Relaxed structures: amorphous SiO2/HfO2 with an oxide layer of 50% Al and 50% Th

Each slab has the added oxide between SiO2 below and HfO2 above. Learned potentials melted, quenched and relaxed it. DFT then relaxed only its middle, for up to 12 steps.

A slab (Al4Hf24O110Si24Th4), relaxed in r2SCAN:
166
Lattice="10.5 0 0 0 10.5 0 0 0 29" pbc="T T F"
O 0.493 5.216 5.132
O 2.573 7.153 5.32
O 10.473 7.84 5.575
O 10.097 2.412 5.735
Si 1.056 6.641 5.757
O 5.292 7.533 5.839
O 3.752 9.564 5.872
O 7.954 8.522 5.985
Si 0.107 3.94 6.124
O 7.368 5.939 6.2
Si 3.743 7.962 6.172
O 5.491 1.182 6.338
Si 6.806 7.455 6.455
Si 9.496 8.738 6.527
O 10.063 10.273 6.462
O 2.925 1.389 6.611
Si 4.159 0.345 6.764
Si 9.605 1.288 6.844
O 1.523 3.655 6.828
O 8.011 1.134 6.872
O 6.892 3.44 6.992
O 9.396 4.462 7.062
Si 7.82 4.749 7.225
Si 6.64 1.864 7.269
O 1.114 6.364 7.349
Si 2.595 2.684 7.501
O 3.295 7.754 7.736
O 3.906 3.559 7.821
O 6.683 7.696 8.067
O 9.544 8.254 8.088
O 10.08 1.79 8.338
O 5.128 5.672 8.289
O 4.412 10.347 8.3
Si 2.109 6.927 8.481
O 7.615 5.301 8.743
O 6.284 1.548 8.835
O 2.072 2.208 8.938
Si 4.027 4.717 8.941
Si 6.416 6.373 8.951
O 2.706 5.625 9.231
O 1.345 8.072 9.361
Si 5.154 0.584 9.525
Si 0.572 2.107 9.55
Si 10.216 8.117 9.559
O 0.225 3.523 10.26
O 4.524 4.143 10.36
O 10.011 6.744 10.402
O 9.535 9.329 10.439
O 5.523 9.767 10.411
O 4.371 1.546 10.538
O 6.465 6.74 10.53
O 0.451 1.03 10.756
Si 4.054 2.928 11.34
O 2.466 2.979 11.523
Si 1.051 3.708 11.65
Si 8.761 9.502 11.849
O 1.333 5.261 11.897
Si 0.069 6.33 11.892
Si 6.91 7.083 12.044
Si 5.761 9.687 11.998
O 7.327 10.314 12.044
O 8.272 7.992 12.207
Si 0.467 1.039 12.383
O 7.702 3.138 12.395
O 9.454 5.426 12.528
O 5.746 8.15 12.572
O 0.329 2.697 12.806
O 4.723 2.99 12.786
O 0.578 7.545 12.81
O 9.684 10.489 12.84
O 4.912 0.117 12.953
O 1.76 0.384 12.982
O 6.871 5.882 13.1
Al 8.159 4.594 13.168
Th 6.499 1.858 13.534
O 2.935 7.965 14.514
O 8.79 4.037 14.819
Hf 1.021 7.421 14.766
Th 2.997 10.482 14.767
O 2.39 2.499 14.994
O 9.411 8.066 15.026
O 10.235 1.494 15.14
O 4.057 5.265 15.057
Th 5.056 7.151 15.133
O 7.517 0.372 15.165
O 6.251 3.573 15.175
Hf 0.561 3.27 15.306
O 0.814 5.417 15.356
O 4.912 9.346 15.408
Hf 9.457 10.213 15.361
O 4.889 1.393 15.521
O 0.917 9.418 15.48
Hf 4.072 3.435 15.735
Si 7.547 4.268 15.865
O 7.269 5.879 15.913
Al 6.029 0.014 16.045
Al 8.375 7.245 16.151
O 7.14 8.418 16.494
O 1.522 7.359 16.986
O 2.489 0.011 17.149
O 2.509 4.068 17.101
O 7.81 3.639 17.345
O 10.487 3.63 17.259
O 9.471 6.65 17.426
O 9.686 10.233 17.361
Hf 1.05 5.468 17.537
O 4.979 7.364 17.523
O 4.929 3.473 17.609
Hf 1.1 9.169 17.712
O 5.979 10.378 17.783
Al 6.292 8.62 18.089
Th 3.909 0.283 18.906
Hf 9.427 3.387 18.954
Hf 6.457 3.54 18.955
Hf 3.448 3.777 19.017
O 2.503 5.637 19.056
O 7.814 8.564 19.083
O 2.616 8.729 19.057
Hf 8.919 0.1 19.21
O 7.884 1.956 19.176
O 2.632 2.052 19.201
Hf 3.85 7.159 19.159
Hf 8.784 6.775 19.28
O 7.842 5.043 19.428
O 10.431 5.26 19.451
O 10.419 8.98 19.51
O 10.318 1.659 19.558
O 5.123 5.128 19.616
O 5.232 8.706 19.64
O 5.263 2.06 19.681
O 9.267 0.052 21.249
O 9.268 3.553 21.245
O 9.265 7.052 21.246
O 4.016 0.055 21.253
O 4.016 3.558 21.255
O 4.016 7.054 21.256
O 6.546 0.051 21.439
O 1.298 3.55 21.449
O 6.547 3.551 21.44
O 6.543 7.049 21.447
O 1.296 0.051 21.452
O 1.297 7.053 21.45
Hf 0.184 1.801 21.734
Hf 5.431 1.8 21.73
Hf 0.184 5.301 21.731
Hf 5.429 5.299 21.738
Hf 0.183 8.8 21.734
Hf 5.431 8.801 21.733
Hf 8.017 0.049 22.831
Hf 2.77 0.051 22.84
Hf 8.019 3.548 22.83
Hf 2.769 3.551 22.841
Hf 8.02 7.047 22.832
Hf 2.769 7.051 22.842
O 4.066 1.804 23.207
O 9.315 1.803 23.205
O 4.066 5.302 23.217
O 9.315 5.298 23.202
O 4.068 8.803 23.211
O 9.316 8.797 23.205
O 1.624 1.801 23.266
O 6.873 1.798 23.254
O 1.623 5.302 23.261
O 6.874 5.297 23.26
O 1.625 8.802 23.265
O 6.875 8.802 23.255

A slab (Al4Hf24O110Si24Th4), relaxed in r2SCAN:
166
Lattice="10.5 0 0 0 10.5 0 0 0 29" pbc="T T F"
O 1.396 0.926 5.275
O 4.021 1.155 5.317
O 2.792 8.955 5.322
O 6.609 2.054 5.471
O 0.823 3.657 5.58
Si 2.76 0.124 5.735
O 9.337 1.757 5.722
O 4.731 3.863 5.845
O 4.261 6.503 5.772
Si 0.438 2.083 5.965
Si 5.057 2.26 6.003
O 1.676 6.366 6.17
Si 2.963 7.455 6.153
O 9.622 5.495 6.382
Si 7.914 2.068 6.476
Si 0.707 5.04 6.519
Si 5.08 5.308 6.57
O 6.716 5.609 6.583
O 8.079 3.522 7.18
Si 8.201 5.135 7.152
O 2.84 0.066 7.354
O 0.707 1.94 7.547
O 5.08 1.998 7.616
O 3.342 8.028 7.63
O 7.493 1.018 7.666
O 5.368 9.921 7.929
O 1.086 4.467 8.031
O 4.499 5.243 8.1
Si 3.788 9.513 8.123
Si 6.01 0.874 8.345
O 8.447 5.785 8.609
Si 0.792 3.009 8.75
O 2.087 2.704 9.682
Si 4.775 4.998 9.663
O 3.542 9.69 9.692
O 10.094 2.799 9.784
O 5.966 3.905 9.849
O 9.462 8.13 9.8
O 6.013 1.248 9.931
Si 8.909 6.588 9.945
O 5.213 6.452 10.148
O 9.242 0.313 10.323
O 10.111 5.693 10.565
Si 6.423 2.639 10.718
O 3.567 4.514 10.657
Si 9.88 9.361 10.846
Si 9.407 1.828 10.89
O 7.993 2.606 10.988
O 7.705 6.487 11.002
Si 2.434 3.452 11.074
O 0.942 9.619 11.114
Si 6.169 6.827 11.386
O 6.06 8.413 11.559
Th 3.031 10.241 11.687
O 1.21 4.163 11.907
Si 0.236 5.473 12.012
O 2.686 2.252 12.145
O 5.714 2.696 12.192
O 9.046 9.052 12.203
O 10.129 1.783 12.392
O 1.181 6.718 12.357
O 5.293 0.179 12.731
O 5.741 5.967 12.666
O 3.206 8.348 12.705
Hf 7.195 9.523 12.68
O 7.605 1.079 13.165
O 9.62 5.262 13.167
Si 5.995 1.524 13.281
Si 2.22 7.335 13.404
Al 1.492 2.203 13.537
O 2.105 0.571 13.97
Al 9.187 1.456 13.999
Al 4.864 5.748 14.087
O 3.137 6.179 14.144
O 7.021 8.893 14.436
O 0.087 2.468 14.715
Si 9.261 5.638 14.717
O 1.366 7.91 14.675
O 5.694 1.744 14.827
O 2.209 3.332 14.832
O 9.627 10.434 14.854
O 9.2 7.211 15.047
O 4.986 4.268 15.051
O 7.902 4.951 15.226
Si 2.554 0.159 15.516
O 5.506 6.716 15.465
O 3.459 9.318 15.467
O 8.377 1.92 15.611
O 0.029 5.04 15.583
Hf 10.279 8.731 15.663
Si 0.844 3.633 15.822
Th 5.625 8.97 16.078
O 3.427 1.342 16.177
Al 6.767 1.74 16.185
Hf 3.725 3.276 16.354
O 1.177 10.471 16.384
Hf 6.374 5.132 16.474
Th 2.659 6.74 16.506
Hf 9.827 1.092 16.78
O 2.01 4.466 16.889
O 6.608 0.24 17.075
O 0.222 2.883 17.203
O 6.38 3.129 17.179
O 0.7 7.649 17.27
O 4.439 5.126 17.384
O 4.185 7.92 17.527
O 9.569 9.649 17.517
O 7.084 8.243 17.997
O 7.284 5.301 18.319
O 8.491 1.481 18.414
O 3.749 2.836 18.401
O 3.793 10.303 18.703
O 2.521 6.42 18.91
Th 0.341 4.887 18.999
Hf 0.04 8.491 19.018
Hf 7.349 10.231 18.963
Hf 7.288 3.135 19.094
Hf 3.908 4.914 19.323
O 9.552 6.759 19.313
Hf 3.844 8.338 19.384
O 6.145 1.374 19.5
Hf 7.174 6.965 19.505
Hf 4.191 1.373 19.642
O 5.209 6.614 19.667
O 9.043 3.838 19.848
O 2.098 4.005 19.944
O 1.882 8.871 19.87
O 8.853 9.205 19.929
O 5.583 3.858 19.965
O 5.741 9.137 19.957
O 0.311 0.071 21.533
O 3.821 0.071 21.535
O 7.31 0.072 21.536
O 0.315 5.322 21.533
O 3.819 5.32 21.534
O 7.313 5.322 21.534
O 0.315 2.791 21.722
O 3.817 2.79 21.724
O 7.319 2.792 21.726
O 0.311 8.043 21.736
O 3.815 8.042 21.733
O 7.309 8.041 21.735
Hf 2.067 3.905 22.011
Hf 5.567 3.908 22.011
Hf 9.067 3.906 22.012
Hf 2.063 9.153 22.017
Hf 5.563 9.158 22.023
Hf 9.059 9.155 22.02
Hf 0.313 1.319 23.116
Hf 3.815 1.319 23.118
Hf 7.315 1.32 23.12
Hf 0.312 6.565 23.123
Hf 3.813 6.566 23.122
Hf 7.31 6.566 23.124
O 2.063 0.019 23.489
O 5.564 0.023 23.499
O 9.06 0.02 23.492
O 2.064 2.461 23.536
O 5.566 2.466 23.537
O 9.068 2.464 23.542
O 2.063 5.266 23.489
O 5.564 5.268 23.493
O 9.063 5.268 23.491
O 2.063 7.709 23.545
O 9.059 7.71 23.547
O 5.56 7.713 23.552

A slab (Al4Hf24O110Si24Th4), relaxed in r2SCAN:
166
Lattice="10.5 0 0 0 10.5 0 0 0 29" pbc="T T F"
O 1.267 0.123 5.266
O 2.345 2.781 5.438
O 0.49 7.967 5.371
O 6.557 0.323 5.461
O 9.202 10.196 5.507
O 3.813 0.568 5.578
O 9.549 5.747 5.759
Si 0.176 9.542 5.838
Si 2.338 1.19 5.896
O 1.743 5.409 5.924
O 5.148 8.707 5.867
O 7.135 4.186 6.084
Si 5.132 10.328 6.124
O 4.388 4.452 6.152
Si 0.481 6.482 6.157
O 7.004 6.656 6.18
Si 2.765 4.144 6.293
Si 7.849 10.387 6.392
Si 8.097 5.47 6.46
Si 6.256 7.944 6.799
Si 5.749 4.013 6.975
O 7.51 8.94 7.062
O 1.971 1.234 7.479
O 5.652 2.505 7.529
O 0.181 9.492 7.453
O 5.297 0.058 7.749
O 7.8 0.941 7.653
O 0.517 6.892 7.731
O 2.685 3.723 7.864
O 8.501 5.274 8.035
O 5.387 7.601 8.129
Si 6.307 1.23 8.301
O 5.978 4.854 8.365
Si 0.326 8.301 8.521
Si 2.272 2.344 8.609
Si 7.347 5.212 9.185
O 9.505 8.223 9.407
O 1.626 8.624 9.449
O 0.971 2.842 9.527
O 3.405 1.857 9.654
Si 5.609 7.427 9.737
O 6.479 0.978 9.886
O 7.049 6.656 9.876
O 7.731 4.138 10.347
O 5.659 8.934 10.326
O 4.364 4.075 10.563
O 4.527 6.643 10.68
Si 6.595 10.131 10.806
Si 9.404 8.695 10.944
Si 3.661 2.703 11.028
Si 1.685 9.113 10.997
Si 0.789 3.444 11.056
O 8.068 9.537 11.056
O 0.614 5.114 11.198
O 0.156 9.711 11.302
O 2.827 10.09 11.473
Si 4.592 5.29 11.626
O 2.238 3.11 11.728
O 9.649 7.337 11.814
Si 7.365 4.162 11.942
O 1.727 7.683 11.867
O 10.265 2.631 11.97
Si 0.522 6.474 12.078
O 4.407 1.982 12.221
O 6.108 5.139 12.152
O 6.162 0.117 12.286
O 7.064 2.699 12.58
O 8.537 4.92 12.779
O 3.63 5.076 12.902
Si 7.005 1.208 13.226
O 8.489 0.683 13.425
Th 3.755 0.224 13.462
O 0.905 6.41 13.646
Th 0.104 1.133 13.675
Al 1.877 8.019 13.893
O 1.42 9.772 13.859
Al 3.218 3.759 14.038
O 3.641 8.415 14.05
O 2.599 2.001 14.276
Si 8.504 5.036 14.392
O 6.066 0.985 14.55
O 9.192 3.653 14.896
O 7.023 5.458 14.939
O 9.337 6.291 15.039
O 1.882 4.32 15.112
O 4.522 3.765 15.373
O 9.053 9.004 15.498
O 1.918 7.44 15.633
O 6.176 8.555 15.59
O 9.955 1.184 15.843
Hf 0.812 5.776 15.808
Al 6.126 10.326 15.897
Hf 7.852 7.498 16.016
Hf 3.904 8.184 16.053
O 4.362 10.237 16.237
Hf 5.935 4.753 16.568
Hf 9.435 2.972 16.785
O 4.583 6.492 16.785
O 7.231 0.404 17.099
Th 3.027 3.058 17.066
Hf 9.182 10.161 17.1
O 7.429 3.494 17.328
O 9.846 5.054 17.291
O 0.819 2.949 17.425
O 7.179 6.104 17.489
O 2.115 5.359 17.552
O 2.445 1.042 17.73
O 8.253 8.43 17.778
O 2.805 8.571 17.763
O 4.612 4.441 18.139
O 9.118 1.532 18.285
Al 3.673 5.974 18.253
Hf 3.929 10.337 18.386
O 0.175 9.764 18.494
O 5.128 1.428 18.564
O 5.313 8.832 18.598
Hf 8.33 4.983 18.897
Hf 7.063 1.589 19.013
Th 0.763 1.51 19.27
Hf 1.047 4.997 19.349
O 0.216 6.825 19.288
Hf 1.434 8.367 19.281
Hf 7.03 8.447 19.364
O 9.995 3.823 19.526
O 2.292 3.304 19.669
O 2.857 6.631 19.711
O 7.554 3.334 19.841
O 7.715 10.287 19.823
O 7.877 6.675 19.895
O 2.56 10.153 19.894
O 1.354 1.498 21.485
O 6.6 1.504 21.49
O 1.345 5.002 21.488
O 6.597 4.998 21.475
O 1.347 8.492 21.49
O 6.6 8.493 21.483
O 3.878 1.496 21.683
O 9.127 1.5 21.678
O 3.871 4.997 21.677
O 9.124 5 21.687
O 3.875 8.496 21.678
O 9.126 8.501 21.691
Hf 2.761 3.247 21.968
Hf 8.01 3.25 21.968
Hf 2.757 6.747 21.972
Hf 8.012 6.749 21.968
Hf 2.763 10.246 21.969
Hf 8.014 10.25 21.974
Hf 0.097 1.5 23.067
Hf 5.346 1.497 23.073
Hf 0.095 4.999 23.076
Hf 5.348 4.997 23.06
Hf 0.098 8.498 23.077
Hf 5.346 8.494 23.066
O 1.39 3.25 23.44
O 6.64 3.254 23.44
O 1.389 6.749 23.45
O 6.639 6.744 23.436
O 1.391 10.249 23.44
O 6.639 10.246 23.441
O 4.199 3.248 23.494
O 9.449 3.248 23.497
O 4.199 6.747 23.492
O 9.448 6.75 23.502
O 4.2 10.245 23.496
O 9.451 10.256 23.502

A slab (Al4Hf24O110Si24Th4), relaxed in r2SCAN:
166
Lattice="10.5 0 0 0 10.5 0 0 0 29" pbc="T T F"
O 7.506 3.908 5.085
O 5.923 6.235 5.274
O 10.264 2.8 5.362
Si 6.281 4.722 5.846
Si 8.931 3.667 5.871
O 4.933 3.802 5.918
O 3.517 6.931 5.903
O 5.306 8.948 5.916
O 1.143 0.468 5.992
O 2.437 2.69 5.998
Si 5.055 7.336 6.14
O 4.754 1.205 6.21
O 9.44 5.187 6.181
Si 0.943 2.064 6.277
O 1.452 8.335 6.398
Si 3.985 2.627 6.547
O 1.377 5.684 6.723
Si 2.263 7.018 6.906
Si 4.836 10.209 6.875
Si 1.723 9.815 6.977
O 8.547 2.899 7.254
O 6.855 5.044 7.335
O 3.308 9.922 7.302
Si 10.419 5.594 7.402
O 5.298 7.05 7.727
O 0.447 2.175 7.847
O 3.798 2.827 8.151
O 10.167 6.987 8.178
O 5.816 10.239 8.181
Si 6.586 6.3 8.319
Si 9.658 3 8.432
O 7.691 7.498 8.384
O 1.031 9.946 8.399
O 2.628 7.058 8.487
O 10.247 4.505 8.584
Si 9.101 7.851 9.114
O 9.288 9.432 9.468
O 2.722 1.072 9.573
Si 3.749 2.292 9.646
Si 5.87 0.236 9.729
O 9.352 1.942 9.671
Si 1.928 10.209 9.707
O 6.497 5.82 9.882
O 5.187 1.68 10.006
Si 2.418 7.417 10.049
O 7.371 0.458 10.095
O 2.878 8.972 10.058
Si 8.941 0.412 10.276
O 8.798 7.041 10.529
O 0.911 7.282 10.571
O 3.251 3.403 10.691
O 5.235 9.634 10.732
Si 7.46 6.261 11.117
O 1.093 10.427 11.068
O 3.331 6.663 11.182
O 9.226 0.287 11.848
O 8.193 5.108 11.992
Si 2.492 3.497 12.131
O 1.473 4.706 12.237
Si 4.675 9.794 12.245
O 3.497 0.419 12.316
Si 1.901 0.61 12.306
Th 10.419 6.316 12.332
O 1.596 2.17 12.379
O 6.811 7.051 12.387
Si 3.305 7.028 12.781
O 4.025 8.468 12.906
O 9.492 8.259 13.046
Al 10.051 9.923 13.124
O 5.897 10.223 13.177
O 3.646 3.457 13.293
Al 7.336 5.674 13.606
O 1.864 7.063 13.561
O 1.231 10.354 13.565
O 4.155 5.976 13.661
O 6.194 4.382 13.891
Si 4.613 4.465 14.086
Th 7.349 8.967 14.161
O 8.993 5.661 14.356
O 9.191 10.251 14.604
O 6.714 6.896 14.967
O 4.352 4.466 15.712
Th 2.32 0.124 15.825
O 7.142 0.043 15.857
O 4.227 1.606 15.99
O 0.12 4.447 16.024
Si 9.301 5.48 15.96
O 0.29 1.208 16.075
Th 1.921 6.368 16.058
O 1.297 8.567 16.145
Al 8.97 0.552 16.169
O 4.326 9.575 16.198
Al 5.567 0.449 16.539
Hf 5.763 6.021 16.478
O 7.845 5.036 16.63
O 9.994 6.824 16.565
O 3.965 7.013 16.69
O 8.736 2.145 16.988
Hf 0.281 2.777 17.355
O 2.226 1.941 17.548
Hf 4.041 2.98 17.472
O 5.995 1.981 17.666
O 9.387 10.065 17.685
O 2.539 4.554 17.771
O 5.646 4.511 17.987
Hf 0.223 8.513 18.003
Hf 7.538 3.364 18.082
O 6.104 7.148 18.099
O 2.363 9.781 18.085
O 5.736 9.997 18.116
Hf 4.247 8.65 18.16
O 1.622 7.025 18.287
O 9.469 4.063 18.385
O 9.448 7.461 19.089
O 0.357 1.766 19.215
O 4.024 1.882 19.308
Hf 2.272 0.754 19.456
Hf 2.442 5.656 19.496
Hf 9.212 0.491 19.56
Hf 5.874 0.79 19.589
O 7.687 1.977 19.597
Hf 9.386 5.639 19.611
Hf 5.612 5.856 19.601
O 3.976 7.097 19.55
O 7.485 4.868 19.917
O 0.462 9.767 19.933
O 4.06 9.9 20.032
O 4.099 4.585 20.076
O 0.668 4.875 20.103
O 7.528 9.976 20.113
O 2.308 0.588 21.695
O 5.809 0.592 21.695
O 9.309 0.587 21.697
O 2.307 5.836 21.679
O 5.804 5.84 21.679
O 9.311 5.836 21.683
O 2.308 3.306 21.88
O 5.809 3.311 21.882
O 9.312 3.306 21.878
O 2.307 8.561 21.887
O 5.809 8.565 21.89
O 9.307 8.561 21.886
Hf 0.56 4.423 22.161
Hf 4.058 4.422 22.161
Hf 7.561 4.422 22.159
Hf 0.558 9.675 22.178
Hf 4.058 9.675 22.177
Hf 7.559 9.676 22.18
Hf 2.308 1.838 23.278
Hf 5.81 1.84 23.277
Hf 9.31 1.84 23.277
Hf 2.307 7.082 23.268
Hf 5.807 7.083 23.268
Hf 9.308 7.084 23.27
O 0.561 5.787 23.638
O 4.056 5.785 23.637
O 7.556 5.788 23.632
O 0.561 0.541 23.654
O 4.059 0.541 23.653
O 7.559 0.543 23.654
O 0.558 2.985 23.696
O 4.057 2.983 23.694
O 7.562 2.985 23.692
O 0.556 8.228 23.7
O 4.056 8.227 23.698
O 7.559 8.229 23.701

A slab (Al4Hf24O110Si24Th4), relaxed in r2SCAN:
166
Lattice="10.5 0 0 0 10.5 0 0 0 29" pbc="T T F"
O 0.204 5.249 5.21
O 2.096 7.242 5.343
O 9.776 2.42 5.465
O 7.37 8.236 5.548
O 7.091 1.838 5.611
O 10 7.893 5.566
O 4.869 7.239 5.679
O 8.949 10.359 5.674
Si 0.604 6.722 5.831
Si 10.411 3.842 6.047
Si 8.625 1.405 6.097
Si 8.78 8.806 6.147
O 4.255 3.054 6.215
Si 3.409 7.758 6.188
O 3.461 9.398 6.213
Si 6.324 7.329 6.401
Si 5.748 2.313 6.498
O 1.421 3.504 6.63
O 7.015 5.874 6.59
O 5.224 0.851 7.019
O 9.135 4.276 6.96
Si 2.862 2.906 7.137
Si 3.783 0.12 7.244
O 2.651 1.291 7.206
O 6.499 3.457 7.37
Si 7.624 4.631 7.414
O 0.657 6.54 7.448
O 8.755 1.414 7.74
O 3.221 7.095 7.666
O 8.639 8.682 7.796
O 6.136 8.044 7.865
Si 1.826 6.92 8.49
O 3.176 3.6 8.595
O 3.758 9.966 8.705
Si 7.291 8.768 8.755
O 7.843 4.937 8.978
O 7.026 10.352 9.003
Si 7.959 1.209 9.14
O 1.523 8.346 9.138
O 2.524 5.875 9.646
O 5.233 4.662 9.746
O 7.115 2.481 9.768
Si 3.585 4.558 9.794
Si 2.55 9.488 9.765
Si 6.816 4.148 10.034
O 1.442 0.167 10.075
O 9.182 0.899 10.127
O 7.686 8.125 10.172
Si 10.498 0.263 10.831
O 3.252 8.829 11.042
O 9.997 9.257 11.194
O 3.205 4.048 11.282
Si 8.775 8.187 11.396
O 7.171 4.588 11.513
O 9.388 6.7 11.507
O 10.333 4.112 11.574
O 0.218 1.362 11.996
O 5.107 2.378 12.088
Si 10.284 5.602 12.316
Th 3.278 6.99 12.354
Si 10.165 2.78 12.541
O 1.254 6.161 12.546
Si 3.877 3.269 12.591
O 7.879 8.735 12.663
O 8.538 2.692 12.858
Th 6.666 1.028 12.992
Al 7.861 4.357 13.083
O 2.815 2.376 13.396
O 5.333 6.882 13.447
O 4.217 4.594 13.509
O 9.376 5.197 13.657
O 0.474 3.069 13.911
O 8.664 0.182 14.145
O 2.933 8.04 14.143
O 10.036 8.354 14.056
Si 8.593 9.018 14.156
O 6.785 4.781 14.324
Si 5.357 5.467 14.332
O 5.446 10.238 14.397
O 6.208 2.153 14.642
Si 1.967 2.098 14.788
O 1.046 0.744 14.861
Al 9.85 0.825 15.387
O 7.622 8.552 15.353
Hf 10.491 4.446 15.537
O 0.882 6.147 15.532
Th 5.265 8.233 15.574
Th 1.173 8.314 15.555
O 3.306 1.748 15.812
O 4.872 5.996 15.765
Hf 5.201 1.123 16
O 9.232 2.367 15.961
O 1.556 3.224 15.975
O 9.788 9.893 16.418
O 3.401 9.248 16.494
O 6.124 10.1 17.14
O 6.313 2.148 17.316
O 9.683 4.497 17.352
Hf 8.226 2.853 17.643
Hf 8.175 9.317 17.561
O 9.264 7.525 17.672
O 6.766 7.608 17.714
Hf 2.588 2.715 17.808
O 1.312 0.906 17.883
O 1.819 4.702 17.941
O 7.228 4.703 17.921
O 1.75 7.759 17.899
O 4.043 1.092 18.229
O 8.306 0.842 18.271
O 4.204 3.679 18.333
Hf 2.793 9.933 18.276
Al 8.068 6.269 18.351
Al 2.601 6.2 18.451
O 4.297 6.335 18.875
Hf 5.988 0.831 19.009
O 9.554 2.74 19.248
Hf 5.686 4.469 19.227
Hf 10.372 0.814 19.319
Hf 0.233 4.428 19.261
Hf 0.112 7.791 19.292
O 9.496 9.468 19.26
Hf 5.575 7.89 19.356
O 4.246 9.329 19.405
O 9.468 6.025 19.553
O 1.6 2.731 19.688
O 6.856 9.573 19.696
O 6.646 2.669 19.754
O 6.822 6.227 19.825
O 1.424 9.632 19.788
O 1.528 6.194 19.856
O 0.349 0.893 21.411
O 5.597 0.892 21.412
O 0.348 4.391 21.408
O 5.597 4.392 21.413
O 0.347 7.897 21.41
O 5.598 7.891 21.41
O 2.877 0.896 21.605
O 8.126 0.889 21.61
O 2.876 4.395 21.607
O 8.124 4.388 21.607
O 2.875 7.897 21.602
O 8.125 7.893 21.608
Hf 1.762 2.645 21.893
Hf 7.01 2.639 21.897
Hf 1.762 6.147 21.89
Hf 7.011 6.141 21.895
Hf 1.759 9.646 21.891
Hf 7.011 9.642 21.896
Hf 4.345 0.893 22.997
Hf 9.599 0.891 22.998
Hf 4.348 4.394 22.998
Hf 9.598 4.39 22.994
Hf 4.345 7.895 22.994
Hf 9.598 7.894 22.996
O 0.393 2.645 23.366
O 3.2 2.646 23.422
O 5.642 2.642 23.37
O 8.451 2.642 23.424
O 0.394 6.146 23.364
O 3.202 6.146 23.417
O 5.644 6.146 23.37
O 8.454 6.14 23.419
O 0.389 9.646 23.366
O 3.195 9.646 23.421
O 5.636 9.642 23.364
O 8.447 9.642 23.429
